Relaxed point defects in AgPbRu2O7 (Imma)

Each is one defect in a periodic cell, named by the atoms that it adds and removes. Nearby atoms may have rearranged, and its site needn't be the most stable one. Unless it was free, the lattice is the bulk crystal's, which may come from another functional.

One O vacancy (Ag8O55Pb8Ru16, net moment 0.9 μB), relaxed in r2SCAN:
87
Lattice="0 0 10.1542 -7.275 -7.1524 0 7.2812 -7.1587 0" pbc="T T T"
Ru 0.008 -10.722 0.007
Ru -0.004 -0.011 0.007
O 0.005 -8.939 0.755
O -0.001 -1.794 0.755
O 3.643 -8.946 1.146
O -3.635 -8.943 1.153
O -1.359 -11.105 1.307
O 1.39 -11.105 1.293
O -5.911 -6.781 1.307
O -1.391 -6.762 1.272
O 1.388 -6.794 1.295
O 5.895 -6.787 1.293
O 1.396 -3.971 1.272
O -1.383 -3.939 1.295
O -3.639 -5.355 1.922
O 3.644 -5.378 1.922
Ru -5.452 -5.36 2.531
Ru -1.819 -5.366 2.528
Ru 1.824 -5.367 2.528
Ru 5.457 -5.373 2.531
Pb -1.812 -8.963 2.568
Pb -5.458 -8.923 2.568
Pb 1.817 -8.94 2.56
Pb -1.812 -1.793 2.56
O 0.002 -5.367 3.234
O 0.005 -12.522 3.312
O -2.203 -11.07 3.782
O 2.238 -11.082 3.77
O -5.067 -6.816 3.782
O -2.246 -6.8 3.764
O 2.222 -6.82 3.783
O 5.048 -6.81 3.77
O -2.218 -3.913 3.783
O 2.251 -3.934 3.764
O 0.002 -8.874 3.914
O 0.002 -1.86 3.914
O -3.635 -8.943 4.262
O 3.643 -8.946 4.258
Ag 0.01 -14.173 5.109
Ag 0.001 -10.871 5.109
Ru 3.638 -10.732 5.067
Ru -3.637 -7.154 5.066
Ru 3.648 -7.16 5.067
Ag 0.01 -7.13 5.054
Ag -0.005 -3.603 5.054
Ru 3.641 -3.58 5.066
O -3.63 -5.366 5.769
O 3.634 -5.367 5.769
O 0.002 -5.367 6.194
O -2.225 -10.334 6.327
O 2.241 -10.3 6.314
O -5.045 -7.552 6.327
O 5.045 -7.592 6.314
O -2.262 -7.537 6.358
O 2.27 -7.511 6.373
O -2.265 -3.222 6.373
O 2.267 -3.196 6.358
O 0 -8.921 6.986
O 0.004 -1.812 6.986
Pb -1.789 -12.494 7.644
Ru -1.813 -8.931 7.604
Ru 1.82 -8.936 7.605
Pb -5.481 -5.392 7.644
Pb -1.825 -5.353 7.618
Pb 1.83 -5.381 7.618
Ru -1.815 -1.797 7.605
Ru 1.817 -1.802 7.604
O -3.635 -8.943 8.298
O 3.643 -8.946 8.301
O -1.419 -10.372 8.869
O 1.386 -10.33 8.864
O 5.9 -7.562 8.864
O -5.852 -7.514 8.869
O -1.393 -7.533 8.864
O 1.439 -7.495 8.868
O -1.434 -3.238 8.868
O 1.398 -3.201 8.864
O -3.738 -5.363 9.006
O 3.742 -5.371 9.006
O 0.005 -12.522 9.407
O 0.002 -5.367 9.365
Ag -3.608 -10.712 10.134
Ag 3.623 -10.718 10.136
Ag -3.662 -7.174 10.134
Ag 3.663 -7.174 10.136
Ru -0.001 -7.154 10.153
Ru 0.005 -3.579 10.153
